Relaxed surfaces of EuO2H (P21/m)

Miller indices refer to the conventional cell with roughly a = 6.1 Å, b = 3.7 Å, c = 4.3 Å, beta = 108.6°. A slab's termination, or an adsorbate's site, needn't be the most stable one. Unless it was free, the lattice is the bulk crystal's, which may come from another functional.

A (100) slab (6 Eu, 6 H and 12 O atoms, net moment 36 μB), relaxed in r2SCAN:
24
Lattice="3.7424 0 0 0 4.3622 0 0 0 32.1181" pbc="T T F"
H 0.936 1.709 6.809
O 0.936 1.406 7.719
Eu 2.807 1.386 9.161
O 2.807 3.581 9.966
O 0.936 1.358 10.565
Eu 0.936 3.536 11.367
H 2.807 1.768 12.7
O 2.807 2.726 12.791
O 0.936 0.323 13.528
H 0.936 1.282 13.609
Eu 2.807 3.874 14.954
O 2.807 1.702 15.786
O 0.936 3.813 16.332
Eu 0.936 1.641 17.164
H 2.807 4.233 18.51
O 2.807 0.83 18.59
O 0.936 2.789 19.327
H 0.936 3.747 19.418
Eu 2.807 1.978 20.751
O 2.807 4.157 21.553
O 0.936 1.934 22.153
Eu 0.936 4.129 22.957
O 2.807 4.109 24.399
H 2.807 3.806 25.309

A (110) slab (8 Eu, 8 H and 16 O atoms, net moment 48 μB), relaxed in r2SCAN:
32
Lattice="4.3622 0 0 -1.8929 6.8991 0 0 0 26.9526" pbc="T T F"
H 4.134 0.597 7.08
O 0.467 0.559 7.742
O 1.322 4.565 8.181
Eu -0.847 5.301 8.606
Eu 1.348 2.448 8.964
O -0.809 3.1 9.377
H 3.124 0.326 9.456
O 2.232 0.166 9.789
H 1.791 5.562 10.744
O 2.739 5.468 10.901
O 1.316 2.557 11.245
Eu -0.856 3.259 11.725
Eu 1.414 0.386 12.083
O 3.59 1.1 12.555
H 1.278 5.115 12.843
O 0.318 5.06 12.891
H 1.768 3.402 14.11
O 2.728 3.457 14.062
O 1.349 0.517 14.398
Eu 3.525 1.231 14.869
Eu -0.461 5.258 15.228
O 1.73 5.96 15.707
O 0.307 3.049 16.051
H 1.255 2.955 16.208
O 2.707 1.452 17.163
H 1.814 1.292 17.496
O -0.508 5.417 17.576
Eu 1.698 6.069 17.988
Eu -0.47 3.216 18.346
O 1.724 3.952 18.772
O 0.11 1.059 19.21
H 0.805 1.021 19.873

A (10-1) slab (6 Eu, 6 H and 12 O atoms, net moment 36 μB), relaxed in r2SCAN:
24
Lattice="3.7424 0 0 0 6.3 0 0 0 26.7078" pbc="T T F"
H 2.807 4.293 7.643
O 0.936 0.316 8.311
O 2.807 3.822 8.482
Eu 2.807 1.409 8.926
Eu 0.936 4.858 9.815
O 0.936 2.466 10.178
O 2.807 6.072 10.47
H 0.936 2.093 11.066
H 2.807 2.685 11.786
O 0.936 4.774 12.202
O 2.807 2.165 12.597
Eu 2.807 6.01 12.792
Eu 0.936 3.17 13.915
O 0.936 0.715 14.111
O 2.807 4.407 14.506
H 0.936 0.195 14.922
H 2.807 0.787 15.642
O 0.936 3.108 16.238
O 2.807 0.414 16.53
Eu 2.807 4.322 16.892
Eu 0.936 1.471 17.781
O 0.936 5.359 18.226
O 2.807 2.565 18.397
H 0.936 4.887 19.065

A (20-1) slab (8 Eu, 8 H and 16 O atoms, net moment 48 μB), relaxed in r2SCAN:
32
Lattice="3.7424 0 0 0 8.9588 0 0 0 28.575" pbc="T T F"
H 2.807 5.776 8.177
O 2.807 6.241 9.017
O 0.936 0.657 9.317
Eu 0.936 7.408 9.95
Eu 2.807 1.426 10.316
H 2.807 4.534 10.403
O 2.807 3.768 11
O 2.807 8.267 11.046
O 0.936 1.802 11.932
O 0.936 6.308 11.961
H 0.936 1.016 12.487
Eu 0.936 4.092 12.682
Eu 2.807 7.129 13.061
H 2.807 1.264 13.379
O 2.807 4.916 13.773
O 2.807 0.473 13.93
O 0.936 7.465 14.645
O 0.936 3.023 14.802
H 0.936 6.675 15.196
Eu 0.936 0.81 15.514
Eu 2.807 3.847 15.893
H 2.807 6.923 16.088
O 2.807 1.63 16.614
O 2.807 6.137 16.643
O 0.936 8.63 17.529
O 0.936 4.17 17.575
H 0.936 3.405 18.172
Eu 0.936 6.512 18.259
Eu 2.807 0.531 18.625
O 2.807 7.282 19.258
O 0.936 1.698 19.558
H 0.936 2.163 20.398

A (001) slab (6 Eu, 6 H and 12 O atoms, net moment 36 μB), relaxed in r2SCAN:
24
Lattice="3.7424 0 0 0 6.0971 0 0 0 27.7265" pbc="T T F"
H 2.807 3.128 7.79
O 2.807 3.713 8.555
O 2.807 0.487 8.738
Eu 0.936 5.37 9.05
Eu 2.807 2.044 10.405
O 0.936 3.683 10.742
O 0.936 0.71 10.823
H 0.936 3.885 11.684
H 2.807 4.915 11.875
O 2.807 1.962 12.765
O 2.807 5.122 12.816
Eu 0.936 0.636 13.155
Eu 2.807 3.427 14.571
O 0.936 5.038 14.911
O 0.936 2.101 14.962
H 0.936 5.245 15.851
H 2.807 0.178 16.043
O 2.807 3.353 16.904
O 2.807 0.38 16.984
Eu 0.936 2.019 17.322
Eu 2.807 4.79 18.677
O 0.936 3.575 18.989
O 0.936 0.35 19.172
H 0.936 0.935 19.937

A (102) slab (12 Eu, 12 H and 24 O atoms, net moment 72 μB), relaxed in r2SCAN:
48
Lattice="3.7424 0 0 0 14.1689 0 0 0 26.4237" pbc="T T F"
H 0.936 12.708 7.386
O 2.807 8.94 7.923
H 2.807 5.308 8.193
O 0.936 12.144 8.162
O 2.807 6.171 8.623
Eu 0.936 7.903 8.564
Eu 2.807 10.918 8.984
H 2.807 14.044 9.562
O 2.807 3.361 9.694
O 0.936 9.815 9.844
O 2.807 0.55 10.247
Eu 0.936 2.307 10.316
O 0.936 6.896 10.733
Eu 2.807 5.281 10.927
O 2.807 11.656 11.198
H 2.807 8.446 11.358
H 0.936 7.432 11.533
O 0.936 4.12 11.706
Eu 0.936 10.535 12.026
O 2.807 8.898 12.208
O 0.936 1.115 12.376
Eu 2.807 13.639 12.44
H 0.936 1.535 13.243
H 2.807 2.669 13.181
O 2.807 5.875 13.194
O 0.936 12.498 13.229
O 2.807 3.088 14.048
Eu 0.936 4.733 13.984
O 0.936 9.475 14.216
Eu 2.807 7.838 14.397
O 2.807 0.084 14.718
H 2.807 10.941 14.89
H 0.936 9.927 15.066
O 0.936 6.717 15.226
Eu 0.936 13.092 15.497
O 2.807 11.477 15.691
Eu 2.807 1.897 16.107
O 0.936 3.654 16.177
O 2.807 8.558 16.58
O 0.936 0.843 16.73
H 0.936 4.328 16.862
Eu 0.936 7.454 17.44
O 0.936 12.202 17.801
Eu 2.807 10.47 17.859
H 0.936 13.064 18.23
O 2.807 6.229 18.262
O 0.936 9.433 18.5
H 2.807 5.665 19.038

A (201) slab (10 Eu, 10 H and 20 O atoms, net moment 60 μB), relaxed in r2SCAN:
40
Lattice="3.7424 0 0 0 12.0962 0 0 0 26.4178" pbc="T T F"
H 0.936 12.077 6.456
O 0.936 11.794 7.372
O 2.807 8.838 8.442
H 0.936 3.578 8.515
Eu 2.807 11.071 8.624
O 0.936 3.609 9.475
Eu 0.936 8.137 9.471
H 2.807 5.742 9.818
O 0.936 10.39 9.876
O 2.807 6.616 10.222
O 2.807 0.547 10.378
Eu 2.807 2.81 10.745
Eu 0.936 11.928 11.585
O 0.936 8.039 11.845
H 2.807 9.743 11.829
O 0.936 2.13 11.963
H 0.936 8.834 12.387
O 2.807 10.515 12.404
O 2.807 4.31 12.497
Eu 2.807 6.617 12.692
Eu 0.936 3.65 13.726
O 0.936 5.957 13.921
H 2.807 1.433 14.03
O 0.936 11.849 14.013
O 2.807 8.137 14.455
H 0.936 0.524 14.589
O 2.807 2.228 14.573
Eu 2.807 10.436 14.832
Eu 0.936 7.458 15.672
O 0.936 9.72 16.04
O 0.936 3.651 16.196
O 2.807 11.973 16.542
H 0.936 4.525 16.6
Eu 2.807 2.13 16.946
O 2.807 6.658 16.943
Eu 0.936 11.293 17.794
H 2.807 6.689 17.903
O 0.936 1.43 17.976
O 2.807 10.569 19.046
H 2.807 10.287 19.962
